Relaxed point defects in Zn2HfO4 (C2/m)

Each is one defect in a periodic cell, named by the atoms that it adds and removes. Nearby atoms may have rearranged, and its site needn't be the most stable one. Unless it was free, the lattice is the bulk crystal's, which may come from another functional.

O in place of one Zn atom (Hf9O37Zn17, charge -3, atomic moments summing to 0.9 μB), loosely relaxed in r2SCAN:
63
Lattice="0 9.7442 0 7.0482 4.8721 -5.011 -9.4986 0 -4.9119" pbc="T T T"
O -1.444 8.098 -8.168
O -1.822 4.803 -8.061
O -1.44 11.331 -8.148
Zn -4.938 6.488 -7.985
Zn -4.876 3.214 -7.873
Zn 0.654 7.992 -7.88
Zn 0.618 11.378 -7.886
Zn -4.86 9.735 -7.826
O 2.29 6.647 -7.391
Zn -1.625 6.411 -7.05
Zn -1.524 9.709 -6.97
Zn -1.512 13.001 -6.928
O -5.042 4.887 -6.845
O -5.056 8.056 -6.816
O 0.527 9.684 -6.765
O -5.004 11.36 -6.728
O 0.399 12.83 -6.627
O 0.174 6.671 -6.472
O -2.925 6.47 -5.655
O -2.905 9.707 -5.682
O 2.707 11.352 -5.673
O -8.429 1.575 -5.603
O -2.944 3.223 -5.638
O -8.4 4.845 -5.642
O 2.798 4.755 -5.568
O -8.408 8.09 -5.623
O 2.874 8.217 -5.449
Hf 1.673 6.478 -5.188
Hf -4.028 4.846 -5.032
Hf -4.071 8.13 -4.987
Hf 1.536 12.974 -4.998
Hf 6.991 14.559 -4.998
Hf 1.594 9.731 -4.944
Hf -4.165 1.581 -4.794
O -5.308 3.318 -4.454
O 5.83 6.506 -4.467
O -5.171 9.663 -4.412
O 5.822 12.889 -4.434
O 0.486 4.87 -4.301
O -5.16 6.457 -4.273
O 5.894 9.716 -4.349
O 0.535 8.135 -4.201
O 0.511 11.319 -4.201
O -2.678 1.564 -3.353
O -2.988 4.803 -3.187
O 2.55 6.467 -3.238
O -2.958 8.085 -3.195
O 2.569 3.194 -3.132
O 2.605 9.776 -3.111
Zn -0.92 4.836 -3.035
Zn -0.918 8.089 -2.991
Zn -0.77 1.563 -2.838
Zn -3.134 3.15 -2.076
Zn 2.393 4.862 -2.127
Zn -3.088 6.451 -2.073
Zn 2.356 8.086 -2.148
Zn -3.183 9.758 -2.142
Zn 2.467 11.362 -1.968
O -1.048 6.438 -1.866
O -1.054 3.25 -1.843
O -1.102 9.672 -1.806
Hf -0.03 3.231 -0.021
Hf -0.021 6.462 -0.022

O in place of one Hf atom (Hf8O37Zn18, charge -2), loosely relaxed in r2SCAN:
63
Lattice="0 9.7442 0 7.0482 4.8721 -5.011 -9.4986 0 -4.9119" pbc="T T T"
O -3.584 6.82 -8.983
O -1.447 11.44 -8.11
O -1.372 4.828 -8.03
Zn 0.517 4.932 -7.963
Zn 0.511 8.079 -7.992
O -1.436 8.214 -8.005
Zn -5.016 6.47 -7.883
Zn 0.593 11.399 -7.929
Zn -4.984 3.273 -7.848
Zn -4.892 9.745 -7.845
Zn -2.167 6.43 -7.52
O 0.885 6.525 -6.898
Zn -1.532 9.819 -6.938
Zn -1.541 13.057 -6.936
O 0.53 9.759 -6.811
O 0.569 12.985 -6.781
O -5.082 4.855 -6.688
O -5.14 8.152 -6.664
O -4.997 11.349 -6.678
O -2.914 6.497 -5.684
O 2.683 11.353 -5.663
O 2.786 4.833 -5.554
O 2.788 8.152 -5.555
O -2.841 9.748 -5.572
O -2.823 3.21 -5.532
O -8.424 5.042 -5.53
O -7.956 2.149 -5.387
Hf 1.578 6.474 -5.067
Hf -3.989 8.115 -4.952
Hf 1.561 9.734 -5.032
Hf 1.57 12.984 -4.991
Hf -4.013 1.612 -4.883
Hf -9.435 3.265 -4.893
Hf -3.959 4.86 -4.929
Hf 6.823 11.431 -4.915
O 0.406 4.878 -4.389
O 0.439 8.093 -4.386
O 0.41 11.347 -4.355
O 5.474 12.685 -4.449
O 5.852 9.769 -4.326
O -5.064 3.255 -4.206
O -5.076 6.484 -4.215
O -5.075 9.713 -4.198
O 2.54 9.811 -3.166
O -2.861 1.538 -3.061
O 2.479 3.255 -3.135
O -2.91 4.836 -3.125
O 2.508 6.469 -3.135
Zn -0.893 7.942 -3.079
O -2.893 8.095 -3.133
Zn -0.843 1.623 -2.957
Zn -0.839 4.81 -2.96
Zn 2.381 8.152 -2.153
Zn -3.028 3.212 -1.979
Zn 2.354 4.83 -1.956
Zn -3.026 6.455 -1.97
Zn -3.034 9.66 -1.962
Zn 2.434 11.347 -1.963
O -1.024 6.422 -1.876
O -0.84 9.611 -1.948
O -0.979 3.202 -1.823
O 0.867 8.211 -0.95
O 0.252 9.52 -0.884

O in place of one Hf atom (Hf8O37Zn18, charge -6), loosely relaxed in r2SCAN:
63
Lattice="0 9.7442 0 7.0482 4.8721 -5.011 -9.4986 0 -4.9119" pbc="T T T"
Hf -2.354 8.069 -9.821
O -3.285 13.092 -8.909
O -3.068 9.689 -8.737
O -1.217 8.019 -8.08
O -1.307 11.468 -8.057
Zn 0.585 4.948 -8.032
O -1.292 5.103 -7.973
Zn -4.825 6.506 -7.873
Zn 0.747 8.178 -7.899
Zn 0.617 11.471 -7.907
Zn -2.022 13.208 -7.442
Zn -1.687 9.774 -7.169
O 0.71 13.125 -6.882
Zn -1.377 6.547 -6.798
O 0.743 6.563 -6.797
O 0.465 9.771 -6.794
O -4.938 11.369 -6.78
O -5.004 5 -6.69
O -4.954 8.215 -6.744
O 2.386 11.39 -5.819
O -2.802 3.321 -5.607
O -8.369 4.861 -5.601
O 2.746 4.901 -5.568
O -8.139 7.761 -5.558
O 2.698 8.244 -5.598
O -2.783 6.585 -5.531
O -2.756 9.782 -5.534
Hf 1.462 3.299 -5.062
Hf -3.903 1.691 -4.979
Hf 1.64 6.549 -4.961
Hf 1.447 9.821 -4.987
Hf 6.977 11.472 -4.996
Hf -3.959 4.927 -4.949
Hf -3.985 8.184 -4.903
O 4.768 11.179 -4.901
O 5.581 7.016 -4.456
O -5.136 3.333 -4.373
O 0.372 4.953 -4.41
O 0.37 8.122 -4.405
O -5.12 9.808 -4.36
O -5.101 6.539 -4.274
O 0.387 11.455 -4.208
Zn 4.475 12.707 -3.575
O 2.606 3.305 -3.251
Zn 4.604 9.813 -3.295
O 2.594 6.521 -3.171
O 2.545 9.761 -3.188
O -3.267 1.724 -3.069
O -2.965 4.936 -3.09
O -3.041 8.105 -3.06
Zn -0.885 4.905 -2.985
Zn -0.855 8.207 -2.937
Zn -0.287 1.623 -2.364
Zn 2.507 4.897 -1.968
O -0.802 6.547 -1.998
Zn 2.535 8.175 -1.957
Zn -3.034 9.831 -2.008
Zn 2.641 11.397 -2.002
Zn -2.983 3.273 -1.935
O -1.125 9.765 -1.945
O -1.021 3.378 -1.799
Zn -2.925 6.518 -1.749
O 1.171 1.874 -0.939

O in place of one Hf atom (Hf8O37Zn18, charge -1, atomic moments summing to 0.9 μB), loosely relaxed in r2SCAN:
63
Lattice="0 9.7442 0 7.0482 4.8721 -5.011 -9.4986 0 -4.9119" pbc="T T T"
Hf -2.436 8.121 -9.901
O -3.584 6.811 -8.929
O -1.353 4.834 -8.104
O -1.362 8.166 -8.089
O -1.401 11.403 -8.127
Zn 0.523 4.924 -7.962
Zn -5.036 6.474 -7.85
Zn 0.588 8.084 -7.945
Zn 0.618 11.402 -7.916
Zn -4.958 3.31 -7.826
Zn -4.881 9.747 -7.823
Zn -2.145 6.426 -7.517
Zn -1.505 9.764 -6.986
Zn -1.566 13.041 -7.031
O 0.808 6.505 -6.866
O 0.537 9.755 -6.81
O 0.542 12.996 -6.778
O -5.097 4.873 -6.658
O -5.034 11.348 -6.651
O -5.158 8.166 -6.63
O -2.888 6.497 -5.705
O -2.855 9.737 -5.655
O 2.66 11.377 -5.672
O -8.204 1.924 -5.601
O -2.82 3.25 -5.596
O 2.72 4.843 -5.599
O 2.744 8.141 -5.587
O -8.407 4.949 -5.528
Hf 1.528 3.25 -4.98
Hf 1.538 6.485 -5.041
Hf -3.954 8.09 -4.98
Hf 1.553 9.745 -5.029
Hf -3.933 1.646 -4.938
Hf -3.959 4.879 -4.915
Hf 6.867 11.379 -4.915
O 0.39 4.881 -4.339
O 0.423 8.12 -4.347
O 5.858 9.746 -4.304
O 0.41 11.344 -4.296
O 5.615 12.677 -4.324
O -5.032 3.237 -4.206
O -5.056 6.505 -4.206
O -4.939 9.734 -4.048
O 2.524 3.277 -3.16
O -2.86 8.105 -3.15
O 2.582 9.796 -3.205
O -2.793 1.57 -3.117
O -2.922 4.866 -3.122
O 2.496 6.483 -3.127
Zn -0.9 7.984 -3.028
Zn -0.875 4.835 -2.939
Zn -0.792 1.633 -2.838
Zn -3.516 9.72 -2.275
Zn 2.379 8.172 -2.18
Zn 2.465 11.371 -2.057
Zn -3.056 3.217 -1.993
Zn 2.35 4.847 -1.978
Zn -3.029 6.484 -1.956
O -1.045 3.243 -1.785
O -1.02 6.451 -1.836
O -0.64 9.603 -1.831
O 0.954 8.233 -0.866
O 0.249 9.471 -0.74

O in place of one Hf atom (Hf8O37Zn18, charge -3, atomic moments summing to 0.9 μB), loosely relaxed in r2SCAN:
63
Lattice="0 9.7442 0 7.0482 4.8721 -5.011 -9.4986 0 -4.9119" pbc="T T T"
O -3.595 6.768 -9.038
Zn -4.955 3.283 -7.966
Zn 0.507 4.936 -7.974
Zn 0.476 8.091 -8.024
O -1.469 8.194 -8.037
O -1.531 11.424 -8.026
Zn 0.537 11.392 -7.976
O -1.401 4.827 -7.908
Zn -5.022 6.495 -7.908
Zn -4.859 9.807 -7.893
Zn -2.241 6.455 -7.532
O 0.836 6.539 -6.924
Zn -1.597 9.773 -6.94
O -5.033 4.837 -6.766
O 0.481 9.762 -6.838
Zn -1.506 13.013 -6.833
O 0.56 12.989 -6.826
O -5.042 8.186 -6.743
O -4.985 11.399 -6.725
O -2.934 6.523 -5.688
O 2.634 11.353 -5.701
O 2.752 4.866 -5.6
O 2.744 8.192 -5.577
O -2.84 3.251 -5.493
O -8.419 4.963 -5.538
O -7.901 7.734 -5.468
O -2.861 9.775 -5.528
O -7.998 2.058 -5.407
Hf 1.551 6.499 -5.091
Hf 1.504 9.775 -5.051
O -8.862 8.669 -4.979
Hf 1.576 13.005 -5.021
Hf -4.042 1.645 -4.868
Hf -3.978 4.903 -4.919
Hf -4.013 8.132 -4.913
Hf 6.898 11.442 -4.946
O 5.215 12.423 -4.658
O 0.379 4.89 -4.443
O 0.412 8.111 -4.422
O 0.371 11.407 -4.401
O -5.13 3.314 -4.26
O -5.168 6.489 -4.301
O -5.166 9.74 -4.286
O 5.917 9.749 -4.343
O 2.464 3.287 -3.164
O 2.504 6.486 -3.166
O 2.524 9.834 -3.188
O -3.015 1.648 -3.076
O -2.932 4.954 -3.107
O -2.992 8.081 -3.119
Zn -0.876 1.613 -2.954
Zn -0.861 4.881 -3.003
Zn -0.89 8.164 -3.034
Zn 2.466 8.197 -2.198
Zn -3.065 3.294 -2.01
Zn 2.378 4.861 -1.966
O -0.988 9.74 -1.998
Zn 2.458 11.393 -1.987
O -1.009 3.264 -1.876
O -0.856 6.519 -1.939
Zn -2.908 9.724 -1.879
Zn -2.881 6.576 -1.802
Hf 0.037 3.222 -0.049

O in place of one Hf atom (Hf8O37Zn18, charge -5, atomic moments summing to 0.9 μB), loosely relaxed in r2SCAN:
63
Lattice="0 9.7442 0 7.0482 4.8721 -5.011 -9.4986 0 -4.9119" pbc="T T T"
Hf -2.448 8.166 -9.92
O -3.475 9.804 -9.126
O -3.083 12.951 -8.475
O -1.235 11.341 -8.157
O -1.339 8.145 -8.118
O -1.202 4.983 -8.009
Zn 0.7 4.932 -7.929
Zn -4.883 6.458 -7.906
Zn 0.67 8.158 -7.947
Zn -4.857 9.757 -7.892
Zn 0.724 11.362 -7.901
Zn -1.622 13.073 -7.173
Zn -1.606 6.522 -7.077
Zn -1.582 9.792 -7.068
O -4.997 4.857 -6.797
O 0.674 6.591 -6.803
O 0.51 9.727 -6.757
O -4.964 11.408 -6.773
O 0.592 12.998 -6.826
O -4.998 8.14 -6.737
O 2.549 11.307 -5.768
O 2.721 4.895 -5.624
O -2.824 6.55 -5.608
O 2.725 8.184 -5.58
O -2.815 9.764 -5.601
O -2.758 3.272 -5.532
O -8.376 4.973 -5.542
O 4.937 12.27 -5.071
Hf -3.961 4.893 -4.98
Hf 1.595 6.512 -4.992
Hf 6.92 11.549 -4.96
Hf 1.581 12.992 -5.045
Hf -3.951 1.67 -4.948
Hf -3.985 8.141 -4.885
Hf 1.513 9.758 -4.948
O -5.176 3.321 -4.401
O 0.395 4.871 -4.431
O -5.169 6.471 -4.398
O -5.17 9.776 -4.413
O 5.745 6.918 -4.332
O 0.451 8.104 -4.288
O 0.468 11.423 -4.232
Zn 4.577 3.302 -3.27
O 2.593 3.331 -3.218
O 2.586 6.472 -3.175
O 2.615 9.776 -3.169
O -3.343 1.678 -3.06
Zn -0.966 4.846 -3.116
O -3.027 4.933 -3.135
O -3.313 8.104 -3.041
Zn -0.301 8.173 -2.489
Zn -0.288 1.636 -2.424
O -1.135 9.776 -2.072
Zn -3.056 3.265 -1.999
Zn 2.425 4.886 -1.955
O -0.924 6.397 -1.991
Zn 2.559 8.123 -1.983
Zn -3.008 9.769 -2.03
Zn 2.608 11.428 -2.015
O -1.09 3.349 -1.856
Zn -2.882 6.634 -1.802
O 1.13 1.97 -0.978
O 1.051 7.943 -0.96

O in place of one Hf atom (Hf8O37Zn18, charge +1, atomic moments summing to 0.9 μB), loosely relaxed in r2SCAN:
63
Lattice="0 9.7442 0 7.0482 4.8721 -5.011 -9.4986 0 -4.9119" pbc="T T T"
O -2.454 14.143 -9.289
O -3.415 13.091 -9.127
O -3.295 6.723 -8.782
O -1.736 4.604 -8.166
O -1.345 8.191 -8.165
O -1.433 11.343 -8.113
Zn 0.586 11.369 -7.976
Zn -4.917 6.558 -7.873
Zn 0.654 8.094 -7.861
Zn -4.787 9.758 -7.94
Zn -4.798 3.335 -7.743
Zn 0.956 4.856 -7.681
Zn -1.804 6.512 -7.249
Zn -1.56 9.737 -6.956
O 0.225 6.425 -6.804
O -5.001 8.18 -6.766
O 0.452 9.765 -6.801
O -4.944 11.38 -6.801
Zn -1.517 12.799 -6.809
O 0.412 12.974 -6.768
O -5.041 4.95 -6.726
O 2.456 4.892 -5.895
O 2.494 8.088 -5.786
O -8.302 4.869 -5.663
O -2.862 6.49 -5.658
O -8.135 7.834 -5.69
O 2.596 11.385 -5.717
O -2.899 3.261 -5.593
O -2.859 9.757 -5.608
Hf 1.513 3.229 -4.952
Hf -9.342 6.476 -5.007
Hf 1.394 6.506 -5.011
Hf -3.986 8.122 -4.974
Hf 1.499 9.766 -5.018
Hf -4.003 1.614 -4.902
Hf -4.002 4.899 -4.916
O 5.987 9.793 -4.395
O -5.154 3.259 -4.277
O 0.372 8.141 -4.287
O -5.155 9.722 -4.293
O 0.414 4.849 -4.196
O -5.096 6.522 -4.241
O 0.413 11.385 -4.241
O 2.734 3.305 -3.315
O 2.638 6.516 -3.34
O 2.671 9.765 -3.307
O -3.118 1.616 -3.101
O -2.969 4.874 -3.132
O -2.964 8.128 -3.142
Zn -0.968 4.854 -2.901
Zn -0.93 8.091 -2.925
Zn -0.346 1.623 -2.482
Zn 2.442 4.907 -2.163
Zn 2.473 8.202 -2.173
Zn 2.593 11.373 -2.124
Zn -3.116 3.215 -2.021
Zn -3.104 6.495 -2.016
Zn -3.102 9.773 -2.05
O -1.196 9.747 -1.89
O -1.087 6.517 -1.772
O -1.174 3.259 -1.712
O 1.087 1.892 -1.073
Hf 0.068 3.281 -0.062

Zn in place of one O atom (Hf9O35Zn19, charge +2), loosely relaxed in r2SCAN:
63
Lattice="0 9.7442 0 7.0482 4.8721 -5.011 -9.4986 0 -4.9119" pbc="T T T"
Hf -2.446 8.173 -9.904
O -3.469 13.121 -9.124
O -1.417 8.056 -8.112
Zn 0.607 11.403 -8.017
O -1.442 11.523 -8.004
Zn -4.932 3.268 -7.892
Zn 0.456 4.817 -7.93
Zn -4.907 6.524 -7.932
Zn 0.631 8.121 -7.934
Zn -4.951 9.775 -7.945
Zn -2.009 3.819 -7.617
Zn -1.553 6.295 -7.135
Zn -1.598 9.695 -7.058
O -4.986 4.898 -6.783
O 0.533 6.477 -6.834
O -5.039 8.162 -6.802
O 0.46 9.795 -6.837
O -5.039 11.385 -6.781
O 0.604 12.96 -6.761
O -2.758 3.23 -5.756
Zn -1.001 12.172 -5.783
O 2.762 4.938 -5.657
O -2.833 6.54 -5.685
O 2.655 8.175 -5.706
O -8.369 1.652 -5.584
O -8.365 8.2 -5.567
O -2.858 9.804 -5.628
O 2.725 11.375 -5.603
O -8.316 4.935 -5.515
Hf 1.734 3.345 -5.002
Hf -3.959 4.924 -4.972
Hf 1.516 6.537 -5.014
Hf -3.977 8.128 -5.023
Hf 1.543 9.747 -5.046
Hf -4.098 1.601 -4.946
Hf -9.449 6.526 -4.911
O 0.246 11.458 -4.471
O 5.919 6.509 -4.386
O 0.399 8.146 -4.36
O -5.085 3.298 -4.304
O 0.449 4.868 -4.344
O -5.099 6.5 -4.332
O 5.959 9.803 -4.303
O -5.154 9.755 -4.238
O -2.929 1.705 -3.212
O -2.88 4.916 -3.193
O 2.553 6.523 -3.189
O -2.969 8.115 -3.18
O 2.483 9.796 -3.193
O 2.548 3.277 -3.136
Zn -0.964 8.087 -3.069
Zn -0.847 4.931 -2.951
Zn -0.907 1.717 -2.931
Zn -3.174 9.791 -2.188
Zn 2.417 8.147 -2.068
Zn -3.067 3.312 -2.049
Zn 2.464 4.93 -2.01
Zn -3.067 6.504 -2.02
Zn 2.446 11.388 -2.024
O -1.061 9.758 -1.948
O -1.007 3.309 -1.803
O -1.009 6.556 -1.777
Hf -0.089 9.832 -0.25

Zn in place of one O atom (Hf9O35Zn19, charge +4), loosely relaxed in r2SCAN:
63
Lattice="0 9.7442 0 7.0482 4.8721 -5.011 -9.4986 0 -4.9119" pbc="T T T"
Hf -2.459 8.097 -9.895
O -3.246 13.155 -8.985
O -1.388 11.223 -8.249
O -1.418 8.125 -8.122
Zn 0.609 8.165 -8.02
Zn -4.917 9.768 -8.014
Zn -4.824 3.304 -7.885
Zn -4.839 6.503 -7.924
Zn 0.569 11.437 -7.909
Zn 0.959 4.877 -7.69
Zn -1.964 12.861 -7.47
Zn -1.548 9.747 -6.974
O -5.039 8.149 -6.854
O 0.106 13.117 -6.86
O -4.998 4.905 -6.765
O 0.418 6.513 -6.829
O 0.485 9.763 -6.839
O -4.95 11.388 -6.841
Zn -1.459 6.796 -6.711
O 2.517 4.891 -5.899
O 2.628 11.379 -5.765
O -2.754 3.307 -5.698
O 2.601 8.141 -5.701
O -8.316 1.604 -5.595
O -2.904 6.511 -5.642
O -8.339 8.146 -5.648
O -2.869 9.751 -5.633
Zn -0.965 3.518 -5.112
Hf 1.479 9.755 -5.054
Hf 1.523 6.562 -4.997
Hf -4.059 8.156 -5.03
Hf -4.026 11.352 -4.986
Hf 1.776 12.985 -4.956
Hf -4.077 4.94 -4.911
O 0.29 11.578 -4.467
O -5.118 3.254 -4.354
O 0.337 8.125 -4.411
O 5.924 9.758 -4.435
O 0.317 4.782 -4.333
O 6.011 6.394 -4.344
O -5.148 6.534 -4.255
O -5.146 9.788 -4.299
O 2.557 6.471 -3.257
O 2.507 9.816 -3.25
O -2.942 1.692 -3.219
O 2.665 3.27 -3.218
O -2.876 4.845 -3.212
O -3.015 8.127 -3.212
Zn -1.031 8.075 -3.131
Zn -0.923 1.671 -2.993
Zn -0.815 4.904 -2.724
Zn -3.118 9.785 -2.187
Zn -3.113 6.475 -2.137
Zn 2.447 8.149 -2.138
Zn -3.085 3.274 -2.019
Zn 2.516 4.91 -2.028
O -1.074 9.731 -1.971
Zn 2.533 11.369 -2.009
O -1.054 3.202 -1.781
O -1.085 6.603 -1.805
O 1.097 4.835 -0.806
Hf -0.032 9.772 -0.336
Hf 0.082 6.438 -0.113

Zn in place of one O atom (Hf9O35Zn19, charge -2), loosely relaxed in r2SCAN:
63
Lattice="0 9.7442 0 7.0482 4.8721 -5.011 -9.4986 0 -4.9119" pbc="T T T"
O -1.567 4.865 -8.227
O -1.429 8.118 -8.157
O -1.428 11.367 -8.154
Zn -4.934 3.255 -7.907
Zn -4.935 6.498 -7.905
Zn 0.609 8.086 -7.917
Zn -4.899 9.74 -7.888
Zn 0.618 11.394 -7.912
Zn 1.175 4.87 -7.636
Zn -1.537 6.436 -7.073
O -4.191 8.083 -7.091
O -4.235 11.401 -7.08
Zn -1.543 13.045 -7.064
Zn -1.629 9.743 -6.968
O 0.458 9.741 -6.779
O -5.028 4.872 -6.745
O 0.456 6.503 -6.673
O 0.451 12.983 -6.68
Zn -6.888 8.187 -6.627
Zn -6.891 11.308 -6.616
O 2.602 4.872 -5.67
O -2.752 3.322 -5.56
O -8.456 4.868 -5.587
O -2.733 6.408 -5.554
O 2.631 8.097 -5.635
O 2.628 11.396 -5.64
O -2.851 9.753 -5.423
Hf -3.955 1.739 -5.08
Hf -3.921 8.012 -5.091
Hf 6.907 8.111 -5.011
Hf 6.913 11.374 -5.009
Hf 1.513 3.216 -4.87
Hf -3.962 4.876 -4.923
Hf 1.515 6.531 -4.871
Zn -6.113 9.744 -4.938
Hf 1.538 9.742 -4.929
O 5.728 6.466 -4.485
O 5.759 9.744 -4.535
O 5.738 13.007 -4.479
O -5.085 6.443 -4.262
O 0.382 8.138 -4.277
O 0.378 11.347 -4.283
O -5.084 3.316 -4.249
O 0.442 4.872 -4.193
O -3.003 1.667 -3.2
O -2.989 8.078 -3.205
O 2.634 9.75 -3.219
O 2.56 3.17 -3.054
O -3.007 4.874 -3.089
O 2.566 6.574 -3.056
Zn -0.952 1.632 -2.931
Zn -0.972 4.872 -2.931
Zn -0.924 8.114 -2.907
Zn -3.209 9.74 -2.162
Zn -3.133 3.227 -2.008
Zn 2.421 4.873 -1.963
Zn -3.13 6.522 -2.011
O -1.21 9.746 -1.888
O -1.12 3.258 -1.848
O -1.115 6.484 -1.844
O 0.846 1.648 -0.839
O 0.859 8.099 -0.841
Hf -0.162 0.002 -0.085

Zn in place of one O atom (Hf9O35Zn19, charge -4), loosely relaxed in r2SCAN:
63
Lattice="0 9.7442 0 7.0482 4.8721 -5.011 -9.4986 0 -4.9119" pbc="T T T"
O -1.319 8.146 -8.206
O -1.315 11.331 -8.208
O -1.785 4.872 -7.986
Zn -4.896 3.286 -7.919
Zn 0.3 4.869 -7.898
Zn -4.888 6.458 -7.921
Zn 0.698 8.018 -7.933
Zn 0.701 11.459 -7.927
Zn -4.801 9.747 -7.565
O -3.884 7.946 -7.135
O -3.86 11.556 -7.145
Zn -1.685 6.591 -7.034
Zn -1.395 9.737 -7
Zn -1.699 12.89 -7.045
O 0.637 9.739 -6.819
O -4.992 4.87 -6.684
O 0.372 6.524 -6.635
Zn -6.843 11.303 -6.552
O 0.365 12.96 -6.646
Zn -6.834 8.18 -6.509
O 2.53 4.873 -5.742
O 2.64 8.071 -5.595
O 2.632 11.426 -5.604
O -2.527 9.747 -5.453
O -2.586 3.391 -5.368
O -2.601 6.365 -5.374
Hf -3.769 8.074 -5.116
Hf -3.752 11.42 -5.122
Hf 6.863 8.115 -4.957
Zn -5.803 9.76 -4.962
Hf 1.494 3.248 -4.902
Hf -3.913 4.87 -4.865
Hf 1.502 6.502 -4.895
Hf 1.573 9.745 -4.858
Hf 6.857 11.37 -4.948
O 5.781 6.403 -4.514
O 5.778 13.081 -4.511
O 5.71 9.738 -4.419
O -4.997 3.231 -4.272
O -5.003 6.507 -4.271
O 0.395 8.141 -4.258
O 0.389 11.346 -4.267
O 0.452 4.874 -4.106
O -2.991 1.598 -3.162
O -2.994 8.148 -3.163
O 2.705 9.757 -3.191
O 2.617 3.195 -3.074
O 2.624 6.56 -3.063
O -3.069 4.873 -2.974
Zn -0.987 1.588 -2.914
Zn -0.998 4.872 -2.872
Zn -0.99 8.155 -2.916
Zn -4.146 9.746 -2.715
Zn -3.147 3.169 -1.987
Zn 2.395 4.876 -1.967
Zn -3.143 6.576 -1.985
O -0.801 9.742 -1.918
O -1.144 3.238 -1.817
O -1.145 6.505 -1.815
O 0.94 1.775 -0.762
O 0.934 7.959 -0.759
O 0.969 4.868 -0.714
Hf 0.038 9.744 -0.123

Zn in place of one O atom (Hf9O35Zn19, charge +3, atomic moments summing to 0.6 μB), loosely relaxed in r2SCAN:
63
Lattice="0 9.7442 0 7.0482 4.8721 -5.011 -9.4986 0 -4.9119" pbc="T T T"
Hf -2.455 8.129 -9.886
O -3.449 13.113 -9.116
O -1.419 8.131 -8.104
O -1.433 11.44 -8.145
Zn 0.614 8.146 -7.976
Zn -4.948 9.759 -7.978
Zn -4.921 3.28 -7.894
Zn 0.722 4.845 -7.859
Zn -4.908 6.5 -7.94
Zn 0.561 11.441 -7.947
Zn -2.069 13.22 -7.592
Zn -1.542 6.52 -6.979
Zn -1.548 9.798 -7.005
O -5.01 4.895 -6.771
O 0.439 6.465 -6.848
O -5.058 8.135 -6.831
O 0.49 9.784 -6.845
O -4.991 11.382 -6.816
O 0.559 13.027 -6.754
O -2.731 3.297 -5.714
O 2.72 4.946 -5.7
O -2.879 6.51 -5.663
O 2.599 8.124 -5.714
O -8.344 1.618 -5.566
O -8.362 4.878 -5.589
O -8.364 8.177 -5.594
O -2.863 9.757 -5.645
O 2.75 11.324 -5.649
Zn -0.868 3.343 -5.305
Hf 1.505 6.526 -5.01
Hf -4.012 8.142 -5.043
Hf 1.489 9.742 -5.046
Hf -4.021 11.351 -4.991
Hf 1.854 12.998 -5.016
Hf -4.051 4.937 -4.928
O 0.317 11.545 -4.469
O 0.315 4.752 -4.411
O 0.358 8.125 -4.394
O 5.925 9.777 -4.374
O -5.099 3.257 -4.325
O 5.973 6.443 -4.332
O -5.136 6.525 -4.283
O -5.132 9.781 -4.304
O -2.914 1.694 -3.227
O -2.888 4.858 -3.201
O 2.503 6.479 -3.213
O -3.006 8.124 -3.19
O 2.483 9.787 -3.214
O 2.576 3.264 -3.149
Zn -1.01 8.086 -3.111
Zn -0.885 1.687 -2.981
Zn -0.834 4.894 -2.842
Zn -3.139 9.8 -2.182
Zn -3.083 6.474 -2.102
Zn 2.413 8.136 -2.096
Zn -3.08 3.271 -2.024
Zn 2.474 4.905 -2.003
O -1.058 9.747 -1.964
Zn 2.48 11.36 -2.005
O -1.029 3.239 -1.785
O -1.028 6.565 -1.83
Hf -0.071 9.793 -0.286
Hf 0.044 6.475 -0.066

Zn in place of one O atom (Hf9O35Zn19, charge -1, atomic moments summing to 0.6 μB), loosely relaxed in r2SCAN:
63
Lattice="0 9.7442 0 7.0482 4.8721 -5.011 -9.4986 0 -4.9119" pbc="T T T"
O -1.58 4.855 -8.196
O -1.452 8.105 -8.117
O -1.444 11.382 -8.125
Zn -4.938 3.247 -7.916
Zn -4.917 6.449 -7.95
Zn 0.597 8.081 -7.916
Zn -4.89 9.72 -7.92
Zn 0.627 11.418 -7.93
Zn 1.28 4.958 -7.629
Zn -1.501 6.41 -7.053
O -4.433 8.058 -7.009
Zn -1.588 9.75 -6.977
Zn -1.499 13.058 -7.032
O -5.025 4.862 -6.764
O 0.472 9.757 -6.817
O -4.857 11.369 -6.818
O 0.464 6.529 -6.66
O 0.491 13.031 -6.741
O 2.632 4.901 -5.655
O 2.624 11.411 -5.674
O -2.81 3.237 -5.61
O -8.402 4.867 -5.566
O -2.745 6.375 -5.572
O 2.633 8.12 -5.64
O -2.87 9.775 -5.502
Hf -3.862 8.002 -5.072
Hf 6.935 14.61 -5.067
Hf -3.936 1.715 -4.952
Hf 6.972 8.118 -5.012
Hf 1.516 9.764 -4.986
Hf 6.977 11.365 -5.029
Hf 1.516 3.244 -4.907
Hf -3.998 4.849 -4.944
Hf 1.521 6.55 -4.869
Zn -6.226 9.631 -4.895
O 5.786 6.484 -4.486
O 5.839 9.752 -4.446
O 5.799 12.97 -4.411
O -5.131 3.281 -4.276
O -5.09 6.454 -4.301
O 0.387 8.164 -4.279
O 0.374 11.371 -4.303
O 0.428 4.889 -4.235
O 2.628 9.76 -3.272
O -2.934 8.08 -3.205
O -2.957 1.677 -3.147
O 2.536 3.212 -3.1
O -3.008 4.857 -3.122
O 2.566 6.587 -3.057
Zn -0.972 4.874 -2.967
Zn -0.89 1.638 -2.884
Zn -0.891 8.106 -2.885
Zn -3.158 9.729 -2.125
Zn -3.091 3.25 -1.963
Zn 2.424 4.88 -1.992
Zn -3.116 6.507 -2.025
Zn 2.577 8.239 -1.854
O -1.163 9.743 -1.857
Zn 2.523 11.265 -1.906
O -1.083 3.284 -1.831
O -1.102 6.463 -1.832
O 0.939 1.655 -0.815
O 0.899 8.094 -0.825
